Relaxed surfaces of LiMg3Zr4N8 (P-4m2)

Miller indices refer to the conventional cell with roughly a = 4.5 Å, c = 9.0 Å. A slab's termination, or an adsorbate's site, needn't be the most stable one. Unless it was free, the lattice is the bulk crystal's, which may come from another functional.

A (001) slab (1 Li, 3 Mg, 8 N and 4 Zr atoms, net moment 0.8 μB), relaxed in r2SCAN with the first 8 atoms held:
16
Lattice="4.4353 0 0 0 4.4353 0 0 0 22.2132" pbc="T T F"
N 0 0 9.781
Zr 0 2.218 9.948
Mg 2.218 0 9.963
N 2.218 2.218 10.03
N 0 2.218 12.131
Li 0 0 12.247
Zr 2.218 2.218 12.247
N 2.218 0 12.363
N 2.218 0 7.58
Zr 0 0 7.677
N 0 2.218 7.732
Mg 2.218 2.218 7.722
Mg 0 2.218 14.426
N 2.218 2.218 14.41
Zr 2.218 0 14.462
N 0 0 14.723

A (001) slab (1 Li, 3 Mg, 8 N and 4 Zr atoms, net moment 0.8 μB), relaxed in r2SCAN with the first 8 atoms held:
16
Lattice="4.4353 0 0 0 4.4353 0 0 0 22.2132" pbc="T T F"
N 2.218 0 6.33
Zr 0 0 6.427
N 0 2.218 6.482
Mg 2.218 2.218 6.472
N 0 0 8.531
Mg 2.218 0 8.713
Zr 0 2.218 8.698
N 2.218 2.218 8.78
Li 0 0 10.925
N 0 2.218 10.87
Zr 2.218 2.218 11
N 2.218 0 11.206
Mg 0 2.218 13.187
N 2.218 2.218 13.184
Zr 2.218 0 13.256
N 0 0 13.532

A (001) slab with F added as an adsorbate (1 F, 2 Li, 6 Mg, 16 N and 8 Zr atoms, net moment 2.3 μB), relaxed in r2SCAN with the first 16 atoms held:
33
Lattice="4.4353 4.4353 0 -4.4353 4.4353 0 0 0 22.2132" pbc="T T F"
N -2.218 4.435 6.33
N 2.218 4.435 6.33
Zr 0 0 6.427
Zr 0 4.435 6.427
Mg -2.218 2.218 6.472
N 0 2.218 6.482
Mg 2.218 2.218 6.472
N 0 6.653 6.482
N 0 0 8.531
N 0 4.435 8.531
Zr 0 2.218 8.698
Mg -2.218 4.435 8.713
Mg 2.218 4.435 8.713
Zr 0 6.653 8.698
N -2.218 2.218 8.78
N 2.218 2.218 8.78
N 0 2.217 10.873
Li 0.001 4.434 10.87
Li 4.435 4.434 10.87
N 0 6.652 10.873
Zr -2.218 2.299 11.016
Zr -2.218 6.569 11.016
N -2.218 4.434 11.174
N 2.218 4.434 11.184
Mg 0.001 2.216 13.143
Mg -0.001 6.651 13.143
N 2.218 2.221 13.182
Zr 2.218 4.434 13.199
N 2.218 6.647 13.182
N 0.015 4.434 13.403
N 4.42 4.434 13.403
Zr -2.218 4.432 13.517
F -2.218 4.436 15.468
